Relaxed crystal structures

AgTi2S4 (Fd-3m), relaxed in r2SCAN:
{"group": "Fd-3m", "origin": 2, "cell": {"a": 10.309}, "sites": [["Ag", "8a", 0.125, 0.125, 0.125], ["Ti", "16d", 0.5, 0.5, 0.5], ["S", "32e", 0.2615, 0.2615, 0.2615]]}

AgCrTiS4 (Imma), relaxed in r2SCAN:
{"group": "Imma", "cell": {"a": 7.2, "b": 7.328, "c": 10.208}, "sites": [["Ag", "4e", 0, 0.25, 0.3764], ["Cr", "4a", 0, 0, 0], ["Ti", "4d", 0.25, 0.25, 0.75], ["S", "8h", 0, -0.0237, 0.2383], ["S", "8i", 0.2206, 0.25, -0.0124]]}

AgTiMoS4 (Imma), no spin, relaxed in r2SCAN:
{"group": "Imma", "cell": {"a": 7.466, "b": 6.978, "c": 10.259}, "sites": [["Ag", "4e", 0, 0.25, 0.3866], ["Mo", "4a", 0, 0, 0], ["Ti", "4d", 0.25, 0.25, 0.75], ["S", "8h", 0, -0.0204, 0.2389], ["S", "8i", 0.229, 0.25, -0.011]]}

AgRhTiS4 (Imma), relaxed in r2SCAN:
{"group": "Imma", "cell": {"a": 7.123, "b": 7.379, "c": 10.119}, "sites": [["Ag", "4e", 0, 0.25, 0.3736], ["Rh", "4a", 0, 0, 0], ["Ti", "4d", 0.25, 0.25, 0.75], ["S", "8h", 0, -0.024, 0.2373], ["S", "8i", 0.2159, 0.25, -0.0103]]}

AgTiVS4 (Imma), relaxed in r2SCAN:
{"group": "Imma", "cell": {"a": 7.229, "b": 7.235, "c": 10.366}, "sites": [["Ag", "4e", 0, 0.25, 0.3777], ["V", "4a", 0, 0, 0], ["Ti", "4d", 0.25, 0.25, 0.75], ["S", "8h", 0, -0.0222, 0.2382], ["S", "8i", 0.2262, 0.25, -0.0149]]}

AgCoTiS4 (Imma), relaxed in r2SCAN:
{"group": "Imma", "cell": {"a": 7.11, "b": 7.115, "c": 10.03}, "sites": [["Ag", "4e", 0, 0.25, 0.3835], ["Co", "4a", 0, 0, 0], ["Ti", "4d", 0.25, 0.25, 0.75], ["S", "8h", 0, -0.0176, 0.2307], ["S", "8i", 0.2077, 0.25, -0.0088]]}

AgCrTiS4 (P2/m), relaxed in r2SCAN:
{"group": "P2/m", "cell": {"a": 5.959, "b": 3.479, "c": 6.441, "beta": 91.88}, "sites": [["Ag", "1a", 0, 0, 0], ["Cr", "1c", 0, 0, 0.5], ["Ti", "1h", 0.5, 0.5, 0.5], ["S", "2m", 0.3273, 0, 0.2854], ["S", "2n", 0.1719, 0.5, 0.7129]]}

AgFeTiS4 (Imma), relaxed in r2SCAN:
{"group": "Imma", "cell": {"a": 7.201, "b": 7.327, "c": 10.316}, "sites": [["Ag", "4e", 0, 0.25, 0.3784], ["Fe", "4a", 0, 0, 0], ["Ti", "4d", 0.25, 0.25, 0.75], ["S", "8h", 0, -0.0241, 0.2412], ["S", "8i", 0.2224, 0.25, -0.0146]]}

AgTi2S4 (C2/m), relaxed in r2SCAN:
{"group": "I2/m", "cell": {"a": 5.976, "b": 3.461, "c": 12.921, "beta": 91.04}, "sites": [["Ag", "2a", 0, 0, 0], ["Ti", "4i", 0.0067, 0, 0.2516], ["S", "4i", 0.3321, 0, 0.1385], ["S", "4i", 0.6729, 0, 0.3585]]}

AgTi2S4 (C2/c), relaxed in r2SCAN:
{"group": "C2/c", "cell": {"a": 12.945, "b": 6.89, "c": 5.977, "beta": 89.74}, "sites": [["Ag", "4e", 0, 0.1461, 0.25], ["Ti", "8f", 0.2505, 0.1258, 0.2458], ["S", "8f", 0.1394, 0.1273, 0.5862], ["S", "8f", 0.1402, 0.6204, 0.5828]]}
